Relaxed structures: amorphous Hf0.9Mg0.1O1.16N0.5 on 4H-SiC

The learned potential PET-MAD made the insulator by melting and quenching. DFT then relaxed each cell, the stacks only partly.

A periodic stack with two interfaces, and hydrogen caps where the channel is cut (C120H24Hf34Mg4N22O51Si120), relaxed in r2SCAN:
375
Lattice="9.2284 5.328 0 -9.2284 5.328 0 0 0 43.8751" pbc="T T T"
Si 3.08 5.344 0.042
Si 1.543 8.012 0.041
Si 4.619 7.984 0.006
Si -1.529 2.634 0.099
Si 6.154 5.33 0.086
C 0.021 1.77 0.634
C -4.612 4.436 0.594
C -1.498 4.434 0.6
C 1.563 4.433 0.622
C 4.611 4.435 0.616
C -6.125 7.094 0.572
C -3.076 7.07 0.589
C 0.009 7.109 0.612
C 3.078 7.109 0.639
C -1.549 9.746 0.636
C 1.525 9.773 0.632
C 6.15 7.103 0.669
Si -3.078 1.777 2.541
Si 0.008 1.773 2.518
Si -7.692 4.442 2.514
Si -4.614 4.445 2.494
Si -1.529 4.443 2.507
Si 1.542 4.437 2.513
Si 4.611 4.432 2.517
Si -6.142 7.099 2.484
Si -3.082 7.094 2.49
Si -0.001 7.104 2.507
Si 3.076 7.106 2.524
Si -1.538 9.76 2.517
C -1.538 0.888 3.142
C 1.538 0.888 3.142
C -6.152 3.552 3.142
C -3.076 3.552 3.142
C 0 3.552 3.142
C 3.076 3.552 3.142
C 6.152 3.552 3.142
C -4.614 6.216 3.142
C -1.538 6.216 3.142
C 1.538 6.216 3.142
C 4.614 6.216 3.142
C 0 8.88 3.142
Si -1.538 0.888 5.036
Si 1.538 0.888 5.036
Si -6.152 3.552 5.036
Si -3.076 3.552 5.036
Si 0 3.552 5.036
Si 3.076 3.552 5.036
Si 6.152 3.552 5.036
Si -4.614 6.216 5.036
Si -1.538 6.216 5.036
Si 1.538 6.216 5.036
Si 4.614 6.216 5.036
Si 0 8.88 5.036
C -3.076 1.776 5.666
C 0 1.776 5.666
C 3.076 1.776 5.666
C -7.69 4.44 5.666
C -4.614 4.44 5.666
C -1.538 4.44 5.666
C 1.538 4.44 5.666
C 4.614 4.44 5.666
C 7.69 4.44 5.666
C -3.076 7.104 5.666
C 0 7.104 5.666
C 3.076 7.104 5.666
Si -3.076 1.776 7.554
Si 0 1.776 7.554
Si 3.076 1.776 7.554
Si -7.69 4.44 7.554
Si -4.614 4.44 7.554
Si -1.538 4.44 7.554
Si 1.538 4.44 7.554
Si 4.614 4.44 7.554
Si 7.69 4.44 7.554
Si -3.076 7.104 7.554
Si 0 7.104 7.554
Si 3.076 7.104 7.554
C 0 0 8.178
C -4.614 2.664 8.178
C -1.538 2.664 8.178
C 1.538 2.664 8.178
C 4.614 2.664 8.178
C -6.152 5.328 8.178
C -3.076 5.328 8.178
C 0 5.328 8.178
C 3.076 5.328 8.178
C 6.152 5.328 8.178
C -1.538 7.992 8.178
C 1.538 7.992 8.178
Si 0 0 10.071
Si -4.614 2.664 10.071
Si -1.538 2.664 10.071
Si 1.538 2.664 10.071
Si 4.614 2.664 10.071
Si -6.152 5.328 10.071
Si -3.076 5.328 10.071
Si 0 5.328 10.071
Si 3.076 5.328 10.071
Si 6.152 5.328 10.071
Si -1.538 7.992 10.071
Si 1.538 7.992 10.071
C -3.076 1.776 10.702
C 0 1.776 10.702
C 3.076 1.776 10.702
C -7.69 4.44 10.702
C -4.614 4.44 10.702
C -1.538 4.44 10.702
C 1.538 4.44 10.702
C 4.614 4.44 10.702
C 7.69 4.44 10.702
C -3.076 7.104 10.702
C 0 7.104 10.702
C 3.076 7.104 10.702
H -3.076 1.776 11.772
H 0 1.776 11.772
H 3.076 1.776 11.772
H -7.69 4.44 11.772
H -4.614 4.44 11.772
H -1.538 4.44 11.772
H 1.538 4.44 11.772
H 4.614 4.44 11.772
H 7.69 4.44 11.772
H -3.076 7.104 11.772
H 0 7.104 11.772
H 3.076 7.104 11.772
H -3.076 1.776 15.632
H 0 1.776 15.632
H 3.076 1.776 15.632
H -7.69 4.44 15.632
H -4.614 4.44 15.632
H -1.538 4.44 15.632
H 1.538 4.44 15.632
H 4.614 4.44 15.632
H 7.69 4.44 15.632
H -3.076 7.104 15.632
H 0 7.104 15.632
H 3.076 7.104 15.632
C -3.076 1.776 16.702
C 0 1.776 16.702
C 3.076 1.776 16.702
C -7.69 4.44 16.702
C -4.614 4.44 16.702
C -1.538 4.44 16.702
C 1.538 4.44 16.702
C 4.614 4.44 16.702
C 7.69 4.44 16.702
C -3.076 7.104 16.702
C 0 7.104 16.702
C 3.076 7.104 16.702
Si 0 0 17.333
Si -4.614 2.664 17.333
Si -1.538 2.664 17.333
Si 1.538 2.664 17.333
Si 4.614 2.664 17.333
Si -6.152 5.328 17.333
Si -3.076 5.328 17.333
Si 0 5.328 17.333
Si 3.076 5.328 17.333
Si 6.152 5.328 17.333
Si -1.538 7.992 17.333
Si 1.538 7.992 17.333
C 0 0 19.227
C -4.614 2.664 19.227
C -1.538 2.664 19.227
C 1.538 2.664 19.227
C 4.614 2.664 19.227
C -6.152 5.328 19.227
C -3.076 5.328 19.227
C 0 5.328 19.227
C 3.076 5.328 19.227
C 6.152 5.328 19.227
C -1.538 7.992 19.227
C 1.538 7.992 19.227
Si -3.076 1.776 19.85
Si 0 1.776 19.85
Si 3.076 1.776 19.85
Si -7.69 4.44 19.85
Si -4.614 4.44 19.85
Si -1.538 4.44 19.85
Si 1.538 4.44 19.85
Si 4.614 4.44 19.85
Si 7.69 4.44 19.85
Si -3.076 7.104 19.85
Si 0 7.104 19.85
Si 3.076 7.104 19.85
C -3.076 1.776 21.738
C 0 1.776 21.738
C 3.076 1.776 21.738
C -7.69 4.44 21.738
C -4.614 4.44 21.738
C -1.538 4.44 21.738
C 1.538 4.44 21.738
C 4.614 4.44 21.738
C 7.69 4.44 21.738
C -3.076 7.104 21.738
C 0 7.104 21.738
C 3.076 7.104 21.738
Si -1.538 0.888 22.369
Si 1.538 0.888 22.369
Si -6.152 3.552 22.369
Si -3.076 3.552 22.369
Si 0 3.552 22.369
Si 3.076 3.552 22.369
Si 6.152 3.552 22.369
Si -4.614 6.216 22.369
Si -1.538 6.216 22.369
Si 1.538 6.216 22.369
Si 4.614 6.216 22.369
Si 0 8.88 22.369
C -1.538 0.888 24.262
C 1.538 0.888 24.262
C -6.152 3.552 24.262
C -3.076 3.552 24.262
C 0 3.552 24.262
C 3.076 3.552 24.262
C 6.152 3.552 24.262
C -4.614 6.216 24.262
C -1.538 6.216 24.262
C 1.538 6.216 24.262
C 4.614 6.216 24.262
C 0 8.88 24.262
Si -0.001 1.775 24.879
Si -7.686 4.44 24.89
Si -4.617 4.445 24.897
Si -1.544 4.438 24.904
Si 1.541 4.441 24.888
Si 4.612 4.441 24.889
Si 7.685 4.437 24.895
Si -6.15 7.102 24.895
Si -3.082 7.104 24.902
Si 0.003 7.102 24.877
Si 3.075 7.106 24.905
Si 6.149 7.102 24.899
C -0.007 1.775 26.755
C 3.071 1.781 26.784
C -7.689 4.442 26.78
C -1.553 4.438 26.824
C 1.536 4.446 26.778
C 7.676 4.432 26.802
C -4.623 4.455 26.778
C 4.598 4.451 26.764
C -3.09 7.111 26.803
C 0.006 7.1 26.76
C 3.068 7.116 26.811
C 6.139 7.099 26.794
Si -1.55 2.64 27.416
Si -4.617 2.687 27.422
Si 1.531 2.664 27.354
Si 4.589 2.7 27.436
Si -3.105 5.332 27.434
Si 0.002 5.332 27.37
Si 3.076 5.338 27.435
Si 6.114 5.319 27.408
Si -1.526 7.968 27.387
Si 1.526 7.999 27.394
Si 0 10.654 27.36
Si -6.155 5.339 27.452
O 1.507 2.68 29.018
O -4.581 2.823 29.039
O 0.047 5.331 29.038
O -1.463 7.784 29.034
O -0.008 10.645 29.007
O -1.456 2.539 29.052
O 3.142 5.337 29.056
O 6.085 5.307 29.068
O -3.199 5.388 29.102
O 1.378 8.051 29.061
N 4.543 2.776 29.163
N -6.191 5.353 29.185
Mg -0.035 3.551 29.891
Mg 7.676 6.073 29.886
Hf -3.072 7.248 30.209
Hf 2.945 1.993 30.305
Hf -7.773 4.51 30.306
Hf -4.645 4.253 30.392
Hf 0.248 6.852 30.41
Hf 4.491 4.835 30.462
O -4.625 6.346 31.315
O 0.026 8.746 31.303
O 1.486 0.92 31.51
N -6.286 3.803 31.542
N 6.062 3.538 31.591
N -1.492 6.528 31.614
N 4.532 6.476 31.646
N 3.152 3.589 31.697
O -3.12 3.668 31.733
O -1.363 0.857 31.82
O 1.617 6.394 31.755
N 0.073 3.736 31.861
Hf -2.998 1.784 32.519
Hf -1.448 8.336 32.61
Hf -1.52 4.622 32.738
Hf 1.685 4.631 32.909
Hf 3.215 7.521 32.885
Hf 4.574 2.649 33.032
Hf 0.126 1.765 33.077
Mg -6.834 5.149 33.111
N -1.539 2.679 33.897
O -0.24 5.43 34.07
N -5.816 6.637 34.065
O -2.798 7.617 34.146
O 1.316 3.05 34.205
O -8.645 5.426 34.157
O 2.501 6.103 34.166
O -5.92 3.806 34.273
N 5.106 7.133 34.294
O -0.254 8.105 34.338
N 4.184 3.894 34.6
O -2.936 4.988 34.62
Hf -1.395 6.521 35.273
Hf -2.878 2.987 35.357
Hf -5.051 5.329 35.428
Hf 4.052 5.745 35.49
Hf 2.757 2.742 35.616
Hf 0.334 9.366 35.834
Mg -3.545 8.518 35.928
O -6.865 4.921 36.522
O -4.891 7.107 36.499
O 2.623 4.716 36.582
N -1.542 8.186 36.7
O -3.92 4.287 36.906
N 5.563 5.06 37.02
O 8.709 5.449 37.045
O 3.836 7.25 37.007
O -1.212 5.415 37.06
O -2.282 2.289 37.214
N 1.022 7.963 37.296
O 1.507 2.668 37.517
Hf 2.761 8.745 37.753
Hf 7.205 4.37 38.112
Hf -2.365 4.059 38.231
Hf 2.251 4.37 38.443
Hf 5.178 6.599 38.402
Hf -0.543 6.996 38.352
Hf 0.219 1.45 38.454
O 0.769 5.351 39.279
O -2.157 7.986 39.278
O -3.797 3.164 39.406
N -0.955 2.66 39.642
O 8.683 5.087 39.569
O 3.392 5.966 39.562
O -1.841 5.468 39.681
O -7.571 6.203 39.738
O 3.386 3.407 39.776
N 6.094 5.383 39.758
O 2.817 9.012 39.752
O 0.429 7.812 40.036
O -4.597 6.097 40.102
Hf 1.064 9.685 40.821
Hf -2.905 6.983 40.93
Hf 3.002 1.742 41.011
Hf -4.754 4.213 40.979
Hf 4.563 4.698 40.992
Hf 7.616 6.196 41.027
Hf 1.559 6.41 40.963
Hf -1.128 4.211 41.148
N 4.716 2.776 42.017
N -2.935 5.119 42.05
N -6.294 5.218 42.075
N 0.229 5.352 42.106
O 1.644 2.642 42.217
O -4.616 2.671 42.248
N 9.068 5.297 42.163
O 3.101 5.471 42.227
O -1.651 7.865 42.225
O 1.574 8.033 42.248
O -1.57 2.559 42.304
O 6.09 5.42 42.307
Si 1.561 2.656 43.85
Si -6.181 5.3 43.81
Si -3.047 5.277 43.801
Si 0.061 5.342 43.842
Si -4.576 7.997 43.786
Si -1.547 7.969 43.846
Si 9.204 5.318 43.862

A periodic stack with two interfaces, and hydrogen caps where the channel is cut (C120H24Hf34Mg4N22O51Si120), relaxed in r2SCAN:
375
Lattice="9.2284 5.328 0 -9.2284 5.328 0 0 0 43.8137" pbc="T T T"
Si 6.186 5.33 0.045
Si -6.138 5.344 0.095
Si 3.078 5.369 0.082
C -3.061 1.777 0.628
C 0.009 1.797 0.562
C 3.079 1.805 0.624
C -7.67 4.442 0.644
C -4.597 4.437 0.612
C -1.536 4.444 0.586
C 4.63 4.449 0.621
C 1.526 4.457 0.62
C -3.073 7.122 0.575
C 0.01 7.113 0.598
C -1.492 9.777 0.604
C 3.085 7.127 0.662
Si -3.073 1.777 2.515
Si 0.001 1.781 2.493
Si 3.078 1.786 2.518
Si -4.608 4.436 2.51
Si -1.539 4.439 2.494
Si 1.529 4.441 2.514
Si 4.619 4.437 2.516
Si -3.077 7.106 2.488
Si 0.001 7.104 2.499
Si 3.077 7.112 2.527
Si -1.526 9.767 2.509
Si 1.539 9.764 2.524
C -1.538 0.888 3.142
C 1.538 0.888 3.142
C -6.152 3.552 3.142
C -3.076 3.552 3.142
C 0 3.552 3.142
C 3.076 3.552 3.142
C 6.152 3.552 3.142
C -4.614 6.216 3.142
C -1.538 6.216 3.142
C 1.538 6.216 3.142
C 4.614 6.216 3.142
C 0 8.88 3.142
Si -1.538 0.888 5.036
Si 1.538 0.888 5.036
Si -6.152 3.552 5.036
Si -3.076 3.552 5.036
Si 0 3.552 5.036
Si 3.076 3.552 5.036
Si 6.152 3.552 5.036
Si -4.614 6.216 5.036
Si -1.538 6.216 5.036
Si 1.538 6.216 5.036
Si 4.614 6.216 5.036
Si 0 8.88 5.036
C -3.076 1.776 5.666
C 0 1.776 5.666
C 3.076 1.776 5.666
C -7.69 4.44 5.666
C -4.614 4.44 5.666
C -1.538 4.44 5.666
C 1.538 4.44 5.666
C 4.614 4.44 5.666
C 7.69 4.44 5.666
C -3.076 7.104 5.666
C 0 7.104 5.666
C 3.076 7.104 5.666
Si -3.076 1.776 7.554
Si 0 1.776 7.554
Si 3.076 1.776 7.554
Si -7.69 4.44 7.554
Si -4.614 4.44 7.554
Si -1.538 4.44 7.554
Si 1.538 4.44 7.554
Si 4.614 4.44 7.554
Si 7.69 4.44 7.554
Si -3.076 7.104 7.554
Si 0 7.104 7.554
Si 3.076 7.104 7.554
C 0 0 8.178
C -4.614 2.664 8.178
C -1.538 2.664 8.178
C 1.538 2.664 8.178
C 4.614 2.664 8.178
C -6.152 5.328 8.178
C -3.076 5.328 8.178
C 0 5.328 8.178
C 3.076 5.328 8.178
C 6.152 5.328 8.178
C -1.538 7.992 8.178
C 1.538 7.992 8.178
Si 0 0 10.071
Si -4.614 2.664 10.071
Si -1.538 2.664 10.071
Si 1.538 2.664 10.071
Si 4.614 2.664 10.071
Si -6.152 5.328 10.071
Si -3.076 5.328 10.071
Si 0 5.328 10.071
Si 3.076 5.328 10.071
Si 6.152 5.328 10.071
Si -1.538 7.992 10.071
Si 1.538 7.992 10.071
C -3.076 1.776 10.702
C 0 1.776 10.702
C 3.076 1.776 10.702
C -7.69 4.44 10.702
C -4.614 4.44 10.702
C -1.538 4.44 10.702
C 1.538 4.44 10.702
C 4.614 4.44 10.702
C 7.69 4.44 10.702
C -3.076 7.104 10.702
C 0 7.104 10.702
C 3.076 7.104 10.702
H -3.076 1.776 11.772
H 0 1.776 11.772
H 3.076 1.776 11.772
H -7.69 4.44 11.772
H -4.614 4.44 11.772
H -1.538 4.44 11.772
H 1.538 4.44 11.772
H 4.614 4.44 11.772
H 7.69 4.44 11.772
H -3.076 7.104 11.772
H 0 7.104 11.772
H 3.076 7.104 11.772
H -3.076 1.776 15.632
H 0 1.776 15.632
H 3.076 1.776 15.632
H -7.69 4.44 15.632
H -4.614 4.44 15.632
H -1.538 4.44 15.632
H 1.538 4.44 15.632
H 4.614 4.44 15.632
H 7.69 4.44 15.632
H -3.076 7.104 15.632
H 0 7.104 15.632
H 3.076 7.104 15.632
C -3.076 1.776 16.702
C 0 1.776 16.702
C 3.076 1.776 16.702
C -7.69 4.44 16.702
C -4.614 4.44 16.702
C -1.538 4.44 16.702
C 1.538 4.44 16.702
C 4.614 4.44 16.702
C 7.69 4.44 16.702
C -3.076 7.104 16.702
C 0 7.104 16.702
C 3.076 7.104 16.702
Si 0 0 17.333
Si -4.614 2.664 17.333
Si -1.538 2.664 17.333
Si 1.538 2.664 17.333
Si 4.614 2.664 17.333
Si -6.152 5.328 17.333
Si -3.076 5.328 17.333
Si 0 5.328 17.333
Si 3.076 5.328 17.333
Si 6.152 5.328 17.333
Si -1.538 7.992 17.333
Si 1.538 7.992 17.333
C 0 0 19.227
C -4.614 2.664 19.227
C -1.538 2.664 19.227
C 1.538 2.664 19.227
C 4.614 2.664 19.227
C -6.152 5.328 19.227
C -3.076 5.328 19.227
C 0 5.328 19.227
C 3.076 5.328 19.227
C 6.152 5.328 19.227
C -1.538 7.992 19.227
C 1.538 7.992 19.227
Si -3.076 1.776 19.85
Si 0 1.776 19.85
Si 3.076 1.776 19.85
Si -7.69 4.44 19.85
Si -4.614 4.44 19.85
Si -1.538 4.44 19.85
Si 1.538 4.44 19.85
Si 4.614 4.44 19.85
Si 7.69 4.44 19.85
Si -3.076 7.104 19.85
Si 0 7.104 19.85
Si 3.076 7.104 19.85
C -3.076 1.776 21.738
C 0 1.776 21.738
C 3.076 1.776 21.738
C -7.69 4.44 21.738
C -4.614 4.44 21.738
C -1.538 4.44 21.738
C 1.538 4.44 21.738
C 4.614 4.44 21.738
C 7.69 4.44 21.738
C -3.076 7.104 21.738
C 0 7.104 21.738
C 3.076 7.104 21.738
Si -1.538 0.888 22.369
Si 1.538 0.888 22.369
Si -6.152 3.552 22.369
Si -3.076 3.552 22.369
Si 0 3.552 22.369
Si 3.076 3.552 22.369
Si 6.152 3.552 22.369
Si -4.614 6.216 22.369
Si -1.538 6.216 22.369
Si 1.538 6.216 22.369
Si 4.614 6.216 22.369
Si 0 8.88 22.369
C -1.538 0.888 24.262
C 1.538 0.888 24.262
C -6.152 3.552 24.262
C -3.076 3.552 24.262
C 0 3.552 24.262
C 3.076 3.552 24.262
C 6.152 3.552 24.262
C -4.614 6.216 24.262
C -1.538 6.216 24.262
C 1.538 6.216 24.262
C 4.614 6.216 24.262
C 0 8.88 24.262
Si -3.073 1.774 24.912
Si -0.013 1.77 24.905
Si -4.616 4.433 24.902
Si -1.539 4.431 24.907
Si 1.532 4.441 24.892
Si 4.617 4.449 24.886
Si -6.157 7.094 24.862
Si -3.076 7.105 24.893
Si -0.003 7.1 24.913
Si 3.078 7.101 24.897
Si -1.534 9.76 24.911
Si 1.535 9.766 24.899
C -6.182 7.076 26.717
C -0.04 1.754 26.816
C -4.623 4.413 26.799
C -1.55 4.418 26.801
C 1.516 4.426 26.787
C 4.612 4.461 26.771
C -3.097 7.109 26.773
C -0.002 7.084 26.819
C 3.075 7.09 26.786
C 6.154 7.084 26.82
C -1.527 9.74 26.829
C 1.531 9.758 26.79
Si 1.515 2.626 27.322
Si 4.554 2.671 27.322
Si -6.153 5.319 27.395
Si -3.093 5.326 27.406
Si -0.032 5.306 27.431
Si 3.058 5.323 27.403
Si 6.164 5.299 27.417
Si 1.556 7.979 27.438
Si 4.605 7.962 27.434
Si 0.014 10.635 27.445
Si -1.565 2.661 27.528
Si -1.55 7.948 27.477
O 1.485 2.58 28.972
N 4.327 2.738 28.996
O 2.971 5.241 29.048
O -6.182 5.303 29.036
O -9.186 5.307 29.145
O -0.13 5.316 29.119
O 6.296 5.303 29.115
N -3.073 5.419 29.1
O 4.667 7.836 29.087
N 1.624 7.987 29.14
N -1.595 7.917 29.23
N -1.628 2.668 29.297
Hf 2.822 3.567 30.074
Hf -3.502 7.193 30.089
Mg 0.121 1.782 30.289
Hf 5.972 6.969 30.275
Hf -7.034 4.188 30.397
Hf -1.879 4.503 30.386
Hf 0.489 6.903 30.4
Hf -1.324 9.584 30.409
O 7.723 6.09 31.49
N 0.26 8.766 31.471
O 4.036 2.688 31.582
N 1.232 3.078 31.585
O -2.664 8.514 31.648
O -7.556 5.716 31.712
N -3.415 5.765 31.674
O 1.965 6.133 31.719
O -2.861 3.08 31.802
N -0.705 5.661 31.782
O -5.807 3.526 31.878
O 5.041 5.878 31.982
Hf 0.883 4.712 32.644
Hf -2.15 6.714 32.847
Mg 3.37 7.035 32.848
Hf 2.539 1.903 32.87
Hf 4.981 4.03 33.036
Hf -4.3 4.412 32.968
Hf 0.488 10.012 33.195
Hf 6.666 6.771 33.386
N 3.023 3.782 33.741
O -5.284 5.952 33.933
O -4.324 2.586 34.011
O 7.954 5.098 33.995
O 1.138 1.144 34.182
O -2.75 5.286 34.242
N -3.058 8.072 34.262
O 0.958 8.725 34.535
O -1.418 2.426 34.641
O 0.304 4.597 34.584
N 5.448 5.441 34.687
O 2.553 6.58 34.837
Hf 2.185 4.593 35.386
Mg -1.619 4.259 35.604
Hf 6.804 4.265 35.589
Hf -3.887 6.59 35.601
Hf 0.149 1.668 35.866
Hf 4.403 6.92 36.028
Hf 1.279 7.689 36.224
O 1.698 2.882 36.597
N -3.554 3.172 36.672
O -2.354 5.875 36.729
O 7.858 5.834 36.811
N -3.515 8.312 36.929
O 0.651 5.86 36.99
N 3.143 5.063 37.097
O -8.174 5.632 37.102
O -5.196 5.878 37.054
N 2.976 8.185 37.137
O -0.568 8.466 37.063
O -0.668 3.215 37.189
O 5.495 6.017 37.625
Hf -2.289 2.193 37.939
Hf -4.871 4.09 37.906
Mg -6.762 6.705 37.951
Hf 4.598 4.272 38.119
Hf -1.986 7.293 38.089
Hf 1.144 4.329 38.158
Hf -0.32 10.213 38.457
O 2.875 3.079 39.059
O -1.962 9.087 39.194
N -3.122 3.369 39.563
O -1.024 6.135 39.603
O 0.697 8.611 39.621
N -1.528 0.989 39.663
O -8.064 5.948 39.651
O -3.539 7.191 39.654
O 0.038 3.524 39.816
O -5.681 4.815 39.784
O 1.831 5.476 39.843
O 4.758 4.839 40.147
Hf -1.718 4.479 40.696
Hf 0.634 6.815 40.717
Hf -0.037 1.779 40.832
Hf -7.395 4.396 40.925
Hf 5.998 7.024 40.908
Hf -2.944 8.897 40.928
Hf 2.947 3.994 40.951
Hf -4.582 6.113 40.993
N -1.637 2.643 41.989
N 4.524 2.704 41.978
N -3.087 5.321 42.022
O 1.602 2.777 42.099
O -8.931 5.406 42.132
O -0.116 5.408 42.107
N 1.581 8.03 42.073
O -1.533 8.077 42.118
O 6.281 5.282 42.197
O 4.685 7.819 42.179
O -6.124 5.407 42.253
O 3.011 5.392 42.283
Si -1.558 2.673 43.747
Si 1.557 2.697 43.789
Si 4.605 2.685 43.751
Si -9.166 5.336 43.797
Si -3.069 5.335 43.752
Si -0.013 5.349 43.78
Si -1.514 8.002 43.777
Si 1.568 7.994 43.778
Si 4.616 7.971 43.804
